Relaxed structures from a DFT study of atomic C adsorbed on Rh(111) precovered with 6.0 N per nm²

They can include metastable forms and reference structures, such as a clean host or a free molecule. Learned potentials proposed many of the starting structures, and made any amorphous part.

A slab (N6Rh64), relaxed in rev-vdW-DF2 with the first 32 atoms held:
70
Lattice="10.7803 0 0 -5.3901 9.336 0 0 0 22.5" pbc="T T F"
Rh 0 1.556 6
Rh 2.695 1.556 6
Rh 5.39 1.556 6
Rh 8.085 1.556 6
Rh -1.347 3.89 6
Rh 1.347 3.89 6
Rh 4.043 3.89 6
Rh 6.738 3.89 6
Rh -2.695 6.224 6
Rh 0 6.224 6
Rh 2.695 6.224 6
Rh 5.39 6.224 6
Rh -4.043 8.558 6
Rh -1.348 8.558 6
Rh 1.348 8.558 6
Rh 4.043 8.558 6
Rh 1.347 0.778 8.2
Rh 4.043 0.778 8.2
Rh 6.738 0.778 8.2
Rh 9.433 0.778 8.2
Rh 0 3.112 8.2
Rh 2.695 3.112 8.2
Rh 5.39 3.112 8.2
Rh 8.085 3.112 8.2
Rh -1.347 5.446 8.2
Rh 1.347 5.446 8.2
Rh 4.043 5.446 8.2
Rh 6.738 5.446 8.2
Rh -2.695 7.78 8.2
Rh 0 7.78 8.2
Rh 2.695 7.78 8.2
Rh 5.39 7.78 8.2
Rh 2.693 0.007 10.328
Rh 1.35 2.329 10.334
Rh 6.735 2.337 10.336
Rh 8.08 4.665 10.329
Rh 1.352 6.997 10.336
Rh 0.016 0.013 10.362
Rh 5.387 0.003 10.382
Rh 4.037 2.332 10.398
Rh 9.418 2.35 10.379
Rh 0.004 4.673 10.377
Rh 2.697 4.658 10.383
Rh 5.4 4.659 10.369
Rh -4.036 6.991 10.369
Rh -1.345 7.004 10.383
Rh 4.042 7.004 10.369
Rh 2.689 9.327 10.368
Rh 4.072 8.626 12.541
Rh 5.343 1.538 12.602
Rh 8.085 1.485 12.624
Rh -0.074 1.563 12.621
Rh -1.339 3.937 12.604
Rh 1.305 3.901 12.598
Rh 4.044 3.922 12.646
Rh -0.005 6.234 12.611
Rh -2.709 6.26 12.597
Rh -4.106 8.505 12.612
Rh -1.366 8.562 12.598
Rh 1.347 8.562 12.606
Rh 2.673 1.569 12.727
Rh 6.76 3.864 12.728
Rh 5.354 6.249 12.652
Rh 2.706 6.218 12.814
N 6.706 2.188 13.71
N 1.195 2.42 13.722
N -2.608 4.763 13.72
N 1.245 7.069 13.746
N -2.736 9.201 13.707
N 4.131 5.403 13.828

A slab (N6Rh64), relaxed in rev-vdW-DF2 with the first 32 atoms held:
70
Lattice="10.7803 0 0 -5.3901 9.336 0 0 0 22.5" pbc="T T F"
Rh 0 1.556 6
Rh 2.695 1.556 6
Rh 5.39 1.556 6
Rh 8.085 1.556 6
Rh -1.347 3.89 6
Rh 1.347 3.89 6
Rh 4.043 3.89 6
Rh 6.738 3.89 6
Rh -2.695 6.224 6
Rh 0 6.224 6
Rh 2.695 6.224 6
Rh 5.39 6.224 6
Rh -4.043 8.558 6
Rh -1.348 8.558 6
Rh 1.348 8.558 6
Rh 4.043 8.558 6
Rh 1.347 0.778 8.2
Rh 4.043 0.778 8.2
Rh 6.738 0.778 8.2
Rh 9.433 0.778 8.2
Rh 0 3.112 8.2
Rh 2.695 3.112 8.2
Rh 5.39 3.112 8.2
Rh 8.085 3.112 8.2
Rh -1.347 5.446 8.2
Rh 1.347 5.446 8.2
Rh 4.043 5.446 8.2
Rh 6.738 5.446 8.2
Rh -2.695 7.78 8.2
Rh 0 7.78 8.2
Rh 2.695 7.78 8.2
Rh 5.39 7.78 8.2
Rh 5.382 0.015 10.328
Rh -2.696 4.677 10.323
Rh -0.008 4.668 10.347
Rh 4.039 6.995 10.334
Rh 2.709 0.008 10.377
Rh 1.353 2.329 10.367
Rh 4.04 2.334 10.35
Rh 6.735 2.335 10.407
Rh 9.428 2.335 10.362
Rh 2.695 4.661 10.381
Rh 5.399 4.678 10.379
Rh -4.042 7.004 10.379
Rh -1.34 6.998 10.375
Rh 1.349 7.008 10.375
Rh -5.382 9.324 10.356
Rh 2.689 9.333 10.351
Rh 8.147 1.531 12.527
Rh -1.338 3.849 12.6
Rh 1.3 3.941 12.634
Rh 4.082 3.933 12.593
Rh 6.735 3.908 12.593
Rh 0.035 6.217 12.641
Rh -2.676 6.289 12.622
Rh 5.413 6.267 12.602
Rh -1.321 8.503 12.613
Rh -3.987 8.587 12.646
Rh 1.392 8.59 12.577
Rh 4.03 8.605 12.596
Rh -0.013 1.576 12.653
Rh 5.404 1.565 12.731
Rh 2.665 1.613 12.81
Rh 2.694 6.219 12.819
N -2.676 4.675 13.645
N 4.145 7.107 13.722
N 0.042 9.194 13.707
N 1.25 0.747 13.801
N 4.059 2.507 13.769
N 1.259 5.404 13.833

A slab (N6Rh64), relaxed in rev-vdW-DF2 with the first 32 atoms held:
70
Lattice="10.7803 0 0 -5.3901 9.336 0 0 0 22.5" pbc="T T F"
Rh 0 1.556 6
Rh 2.695 1.556 6
Rh 5.39 1.556 6
Rh 8.085 1.556 6
Rh -1.347 3.89 6
Rh 1.347 3.89 6
Rh 4.043 3.89 6
Rh 6.738 3.89 6
Rh -2.695 6.224 6
Rh 0 6.224 6
Rh 2.695 6.224 6
Rh 5.39 6.224 6
Rh -4.043 8.558 6
Rh -1.348 8.558 6
Rh 1.348 8.558 6
Rh 4.043 8.558 6
Rh 1.347 0.778 8.2
Rh 4.043 0.778 8.2
Rh 6.738 0.778 8.2
Rh 9.433 0.778 8.2
Rh 0 3.112 8.2
Rh 2.695 3.112 8.2
Rh 5.39 3.112 8.2
Rh 8.085 3.112 8.2
Rh -1.347 5.446 8.2
Rh 1.347 5.446 8.2
Rh 4.043 5.446 8.2
Rh 6.738 5.446 8.2
Rh -2.695 7.78 8.2
Rh 0 7.78 8.2
Rh 2.695 7.78 8.2
Rh 5.39 7.78 8.2
Rh 2.69 0.003 10.333
Rh 1.353 2.33 10.327
Rh -2.698 4.673 10.315
Rh 2.691 9.324 10.337
Rh 0.012 0.012 10.381
Rh 5.392 0.001 10.397
Rh -1.349 2.336 10.376
Rh 4.034 2.324 10.383
Rh 6.737 2.325 10.363
Rh -0.003 4.673 10.373
Rh 2.695 4.661 10.384
Rh 5.393 4.677 10.354
Rh -4.037 6.995 10.375
Rh -1.35 7.008 10.385
Rh 1.354 7.006 10.353
Rh 4.032 7.01 10.371
Rh 5.369 1.61 12.536
Rh -0.025 1.577 12.606
Rh 8.073 1.6 12.589
Rh 6.707 3.844 12.616
Rh -1.362 3.905 12.603
Rh 1.305 3.903 12.593
Rh -2.728 6.224 12.608
Rh -0.041 6.212 12.592
Rh 5.343 6.266 12.646
Rh -4.084 8.495 12.629
Rh -1.343 8.555 12.594
Rh 4.074 8.606 12.62
Rh 2.701 1.572 12.728
Rh 4.08 3.89 12.654
Rh 1.346 8.559 12.738
Rh 2.678 6.177 12.806
N 8.184 0.12 13.712
N 1.229 2.419 13.72
N 8.041 4.653 13.676
N -2.7 9.208 13.701
N 4.133 5.391 13.814
N 1.198 6.931 13.776

A slab (N6Rh64), relaxed in rev-vdW-DF2 with the first 32 atoms held:
70
Lattice="10.7803 0 0 -5.3901 9.336 0 0 0 22.5" pbc="T T F"
Rh 0 1.556 6
Rh 2.695 1.556 6
Rh 5.39 1.556 6
Rh 8.085 1.556 6
Rh -1.347 3.89 6
Rh 1.347 3.89 6
Rh 4.043 3.89 6
Rh 6.738 3.89 6
Rh -2.695 6.224 6
Rh 0 6.224 6
Rh 2.695 6.224 6
Rh 5.39 6.224 6
Rh -4.043 8.558 6
Rh -1.348 8.558 6
Rh 1.348 8.558 6
Rh 4.043 8.558 6
Rh 1.347 0.778 8.2
Rh 4.043 0.778 8.2
Rh 6.738 0.778 8.2
Rh 9.433 0.778 8.2
Rh 0 3.112 8.2
Rh 2.695 3.112 8.2
Rh 5.39 3.112 8.2
Rh 8.085 3.112 8.2
Rh -1.347 5.446 8.2
Rh 1.347 5.446 8.2
Rh 4.043 5.446 8.2
Rh 6.738 5.446 8.2
Rh -2.695 7.78 8.2
Rh 0 7.78 8.2
Rh 2.695 7.78 8.2
Rh 5.39 7.78 8.2
Rh 5.386 0.008 10.327
Rh -1.341 2.336 10.34
Rh 4.039 2.329 10.337
Rh -0.006 4.66 10.329
Rh 4.05 7.001 10.328
Rh 6.733 7.008 10.334
Rh 2.713 0.005 10.389
Rh 8.085 0.004 10.374
Rh 1.336 2.342 10.384
Rh 6.73 2.337 10.393
Rh 2.698 4.67 10.379
Rh 5.397 4.671 10.395
Rh 8.084 4.663 10.389
Rh -1.35 6.995 10.38
Rh 1.35 7.002 10.38
Rh 5.389 9.321 10.385
Rh 6.736 3.889 12.528
Rh 0.004 1.496 12.634
Rh 8.052 1.534 12.602
Rh 2.627 1.579 12.633
Rh 1.357 3.919 12.608
Rh 4.04 3.92 12.6
Rh -2.68 6.211 12.602
Rh 0.002 6.245 12.6
Rh 2.682 6.219 12.605
Rh -1.339 8.532 12.611
Rh -3.996 8.603 12.632
Rh 1.353 8.557 12.601
Rh 4.017 8.561 12.608
Rh 5.402 6.218 12.742
Rh 5.384 1.572 12.75
Rh -1.354 3.882 12.75
N 9.395 2.189 13.723
N 3.91 2.434 13.725
N 0.093 4.755 13.729
N -3.906 7.066 13.728
N 3.926 7.056 13.729
N 0.006 9.216 13.732

A slab (CN6Rh64), relaxed in rev-vdW-DF2 with the first 32 atoms held:
71
Lattice="10.7803 0 0 -5.3901 9.336 0 0 0 20" pbc="T T F"
Rh 0 1.556 6
Rh 2.695 1.556 6
Rh 5.39 1.556 6
Rh 8.085 1.556 6
Rh -1.347 3.89 6
Rh 1.347 3.89 6
Rh 4.043 3.89 6
Rh 6.738 3.89 6
Rh -2.695 6.224 6
Rh 0 6.224 6
Rh 2.695 6.224 6
Rh 5.39 6.224 6
Rh -4.043 8.558 6
Rh -1.348 8.558 6
Rh 1.348 8.558 6
Rh 4.043 8.558 6
Rh 1.347 0.778 8.2
Rh 4.043 0.778 8.2
Rh 6.738 0.778 8.2
Rh 9.433 0.778 8.2
Rh 0 3.112 8.2
Rh 2.695 3.112 8.2
Rh 5.39 3.112 8.2
Rh 8.085 3.112 8.2
Rh -1.347 5.446 8.2
Rh 1.347 5.446 8.2
Rh 4.043 5.446 8.2
Rh 6.738 5.446 8.2
Rh -2.695 7.78 8.2
Rh 0 7.78 8.2
Rh 2.695 7.78 8.2
Rh 5.39 7.78 8.2
Rh -1.346 2.335 10.331
Rh 4.032 2.32 10.331
Rh 0.004 4.668 10.346
Rh 4.05 6.996 10.335
Rh 2.696 0.005 10.364
Rh 5.378 0.008 10.361
Rh 1.342 2.331 10.407
Rh 6.736 2.342 10.361
Rh -2.673 4.66 10.361
Rh 2.689 4.667 10.364
Rh 5.388 4.66 10.375
Rh -4.029 6.998 10.369
Rh -1.342 7.004 10.386
Rh 1.35 7.011 10.377
Rh 2.702 9.329 10.364
Rh 5.38 9.335 10.368
Rh -0.04 1.506 12.6
Rh 7.998 1.518 12.599
Rh 5.408 1.625 12.604
Rh 1.348 3.933 12.595
Rh 4.002 3.934 12.584
Rh 6.74 3.914 12.638
Rh -2.762 6.172 12.637
Rh 2.688 6.212 12.598
Rh -4.134 8.538 12.564
Rh 1.291 8.624 12.634
Rh 3.981 8.567 12.604
Rh 2.686 1.576 12.732
Rh -1.342 3.856 12.705
Rh 5.386 6.209 12.828
Rh -0.01 6.266 12.781
Rh -1.383 8.508 12.751
N 9.372 2.171 13.701
N 4.129 2.471 13.714
N 3.91 7.063 13.736
C -2.893 9.26 13.698
N 0.079 4.635 13.767
N 6.805 5.375 13.846
N 0.075 7.876 13.845

A slab (CN6Rh64), relaxed in rev-vdW-DF2 with the first 32 atoms held:
71
Lattice="10.7803 0 0 -5.3901 9.336 0 0 0 20" pbc="T T F"
Rh 0 1.556 6
Rh 2.695 1.556 6
Rh 5.39 1.556 6
Rh 8.085 1.556 6
Rh -1.347 3.89 6
Rh 1.347 3.89 6
Rh 4.043 3.89 6
Rh 6.738 3.89 6
Rh -2.695 6.224 6
Rh 0 6.224 6
Rh 2.695 6.224 6
Rh 5.39 6.224 6
Rh -4.043 8.558 6
Rh -1.348 8.558 6
Rh 1.348 8.558 6
Rh 4.043 8.558 6
Rh 1.347 0.778 8.2
Rh 4.043 0.778 8.2
Rh 6.738 0.778 8.2
Rh 9.433 0.778 8.2
Rh 0 3.112 8.2
Rh 2.695 3.112 8.2
Rh 5.39 3.112 8.2
Rh 8.085 3.112 8.2
Rh -1.347 5.446 8.2
Rh 1.347 5.446 8.2
Rh 4.043 5.446 8.2
Rh 6.738 5.446 8.2
Rh -2.695 7.78 8.2
Rh 0 7.78 8.2
Rh 2.695 7.78 8.2
Rh 5.39 7.78 8.2
Rh 2.699 0.019 10.346
Rh -1.346 2.331 10.348
Rh -0.002 4.667 10.328
Rh 4.05 7 10.334
Rh -0.005 0.007 10.36
Rh 5.378 0.005 10.36
Rh 1.345 2.34 10.404
Rh 4.043 2.33 10.352
Rh 6.738 2.329 10.389
Rh -2.677 4.656 10.361
Rh 2.692 4.677 10.37
Rh 5.396 4.659 10.372
Rh -4.037 7.009 10.374
Rh -1.356 6.998 10.359
Rh 1.355 6.999 10.365
Rh 2.688 9.329 10.374
Rh -0.028 1.535 12.596
Rh 1.363 3.957 12.597
Rh 4.011 3.96 12.577
Rh 6.754 3.975 12.63
Rh -2.717 6.221 12.649
Rh -0.007 6.317 12.604
Rh 2.662 6.263 12.6
Rh -1.373 8.509 12.586
Rh -4.113 8.57 12.573
Rh 1.277 8.579 12.631
Rh 4.041 8.571 12.601
Rh 2.688 1.59 12.73
Rh -1.317 3.902 12.706
Rh 8.04 1.547 12.773
Rh 5.394 1.625 12.792
Rh 5.395 6.226 12.823
N 0.105 4.804 13.707
N 3.924 7.084 13.734
C -2.761 9.199 13.659
N 6.685 0.674 13.842
N -1.28 2.277 13.76
N 4.003 2.553 13.768
N 6.829 5.422 13.845

A slab (CN6Rh64), relaxed in rev-vdW-DF2 with the first 32 atoms held:
71
Lattice="10.7803 0 0 -5.3901 9.336 0 0 0 20" pbc="T T F"
Rh 0 1.556 6
Rh 2.695 1.556 6
Rh 5.39 1.556 6
Rh 8.085 1.556 6
Rh -1.347 3.89 6
Rh 1.347 3.89 6
Rh 4.043 3.89 6
Rh 6.738 3.89 6
Rh -2.695 6.224 6
Rh 0 6.224 6
Rh 2.695 6.224 6
Rh 5.39 6.224 6
Rh -4.043 8.558 6
Rh -1.348 8.558 6
Rh 1.348 8.558 6
Rh 4.043 8.558 6
Rh 1.347 0.778 8.2
Rh 4.043 0.778 8.2
Rh 6.738 0.778 8.2
Rh 9.433 0.778 8.2
Rh 0 3.112 8.2
Rh 2.695 3.112 8.2
Rh 5.39 3.112 8.2
Rh 8.085 3.112 8.2
Rh -1.347 5.446 8.2
Rh 1.347 5.446 8.2
Rh 4.043 5.446 8.2
Rh 6.738 5.446 8.2
Rh -2.695 7.78 8.2
Rh 0 7.78 8.2
Rh 2.695 7.78 8.2
Rh 5.39 7.78 8.2
Rh -1.351 2.351 10.327
Rh 2.697 4.666 10.345
Rh 8.083 4.667 10.35
Rh 1.351 7.001 10.346
Rh -2.703 9.331 10.332
Rh -0.002 0.005 10.377
Rh 1.352 2.335 10.364
Rh 4.051 2.325 10.372
Rh 6.753 2.341 10.368
Rh 0.006 4.67 10.406
Rh 5.39 4.661 10.385
Rh -1.344 7.01 10.365
Rh 4.025 6.986 10.361
Rh 6.735 6.995 10.372
Rh -0.005 9.334 10.362
Rh 2.709 9.335 10.361
Rh 8.128 1.516 12.611
Rh 0.037 1.591 12.59
Rh 2.683 1.558 12.59
Rh 5.449 1.58 12.633
Rh 1.368 3.856 12.604
Rh -2.667 6.285 12.585
Rh -0.049 6.26 12.587
Rh 5.38 6.301 12.634
Rh 4.063 8.543 12.634
Rh -1.315 8.594 12.605
Rh 1.358 8.682 12.58
Rh -1.337 3.906 12.738
Rh 2.673 6.221 12.707
Rh 4.084 3.877 12.757
Rh 6.731 3.948 12.808
Rh -4.051 8.561 12.824
C 1.218 7.147 13.635
N 2.804 0.08 13.738
N 9.475 2.206 13.728
N 5.425 3.004 13.846
N 2.624 4.604 13.762
N -2.67 4.873 13.773
N 5.293 7.755 13.841

A slab (CN6Rh64), relaxed in rev-vdW-DF2 with the first 32 atoms held:
71
Lattice="10.7803 0 0 -5.3901 9.336 0 0 0 20" pbc="T T F"
Rh 0 1.556 6
Rh 2.695 1.556 6
Rh 5.39 1.556 6
Rh 8.085 1.556 6
Rh -1.347 3.89 6
Rh 1.347 3.89 6
Rh 4.043 3.89 6
Rh 6.738 3.89 6
Rh -2.695 6.224 6
Rh 0 6.224 6
Rh 2.695 6.224 6
Rh 5.39 6.224 6
Rh -4.043 8.558 6
Rh -1.348 8.558 6
Rh 1.348 8.558 6
Rh 4.043 8.558 6
Rh 1.347 0.778 8.2
Rh 4.043 0.778 8.2
Rh 6.738 0.778 8.2
Rh 9.433 0.778 8.2
Rh 0 3.112 8.2
Rh 2.695 3.112 8.2
Rh 5.39 3.112 8.2
Rh 8.085 3.112 8.2
Rh -1.347 5.446 8.2
Rh 1.347 5.446 8.2
Rh 4.043 5.446 8.2
Rh 6.738 5.446 8.2
Rh -2.695 7.78 8.2
Rh 0 7.78 8.2
Rh 2.695 7.78 8.2
Rh 5.39 7.78 8.2
Rh 5.376 0.007 10.342
Rh -1.345 2.337 10.33
Rh -0.003 4.666 10.327
Rh 4.048 6.998 10.336
Rh 2.706 0.01 10.365
Rh 8.08 0.004 10.374
Rh 10.774 0.001 10.365
Rh 1.34 2.337 10.407
Rh 4.04 2.32 10.351
Rh 6.733 2.332 10.387
Rh -2.677 4.66 10.365
Rh 2.693 4.671 10.368
Rh 5.397 4.657 10.37
Rh -4.029 7.001 10.366
Rh -1.349 7.007 10.385
Rh 1.342 7.005 10.376
Rh -0.027 1.511 12.607
Rh 8.048 1.549 12.591
Rh 1.365 3.946 12.602
Rh 6.752 3.925 12.639
Rh 4.019 3.964 12.573
Rh -2.719 6.201 12.645
Rh 2.675 6.238 12.604
Rh -0.013 6.26 12.592
Rh -4.136 8.532 12.555
Rh 1.362 8.555 12.578
Rh 4.009 8.566 12.609
Rh 5.407 1.603 12.74
Rh -1.314 3.871 12.735
Rh -1.361 8.525 12.732
Rh 2.663 1.599 12.756
Rh 5.4 6.21 12.833
N 9.399 2.198 13.721
N 4.021 2.554 13.743
N 0.096 4.769 13.725
N 3.925 7.065 13.747
C -2.904 9.257 13.679
N 0.117 9.275 13.741
N 6.828 5.394 13.84

A slab (N6Rh64), relaxed in rev-vdW-DF2 with the first 32 atoms held:
70
Lattice="10.7803 0 0 -5.3901 9.336 0 0 0 20" pbc="T T F"
Rh 0 1.556 6
Rh 2.695 1.556 6
Rh 5.39 1.556 6
Rh 8.085 1.556 6
Rh -1.347 3.89 6
Rh 1.347 3.89 6
Rh 4.043 3.89 6
Rh 6.738 3.89 6
Rh -2.695 6.224 6
Rh 0 6.224 6
Rh 2.695 6.224 6
Rh 5.39 6.224 6
Rh -4.043 8.558 6
Rh -1.348 8.558 6
Rh 1.348 8.558 6
Rh 4.043 8.558 6
Rh 1.347 0.778 8.2
Rh 4.043 0.778 8.2
Rh 6.738 0.778 8.2
Rh 9.433 0.778 8.2
Rh 0 3.112 8.2
Rh 2.695 3.112 8.2
Rh 5.39 3.112 8.2
Rh 8.085 3.112 8.2
Rh -1.347 5.446 8.2
Rh 1.347 5.446 8.2
Rh 4.043 5.446 8.2
Rh 6.738 5.446 8.2
Rh -2.695 7.78 8.2
Rh 0 7.78 8.2
Rh 2.695 7.78 8.2
Rh 5.39 7.78 8.2
Rh 5.388 0.01 10.345
Rh -1.347 2.335 10.34
Rh 4.039 2.334 10.318
Rh 0.001 4.67 10.348
Rh 4.046 6.994 10.336
Rh 2.697 0.008 10.355
Rh 1.337 2.344 10.383
Rh 6.737 2.343 10.372
Rh -2.676 4.66 10.365
Rh 2.694 4.67 10.37
Rh 5.388 4.661 10.384
Rh -1.345 6.999 10.365
Rh 1.351 7.008 10.386
Rh 6.735 6.999 10.366
Rh 2.702 9.329 10.37
Rh 5.38 9.326 10.368
Rh -4.005 8.62 12.535
Rh -0.002 1.478 12.615
Rh 2.649 1.522 12.614
Rh 7.999 1.503 12.605
Rh 5.393 1.591 12.602
Rh 1.349 3.925 12.596
Rh 3.988 3.876 12.598
Rh 6.739 3.916 12.639
Rh -2.775 6.231 12.639
Rh 2.703 6.203 12.609
Rh -1.406 8.514 12.632
Rh 1.281 8.604 12.644
Rh 4.019 8.564 12.602
Rh -1.336 3.861 12.709
Rh 5.389 6.21 12.811
Rh -0.015 6.276 12.782
N 9.383 2.167 13.681
N 4.01 2.334 13.674
N 3.931 7.067 13.733
N 0.089 4.649 13.761
N 6.811 5.383 13.834
N -0.054 7.929 13.812
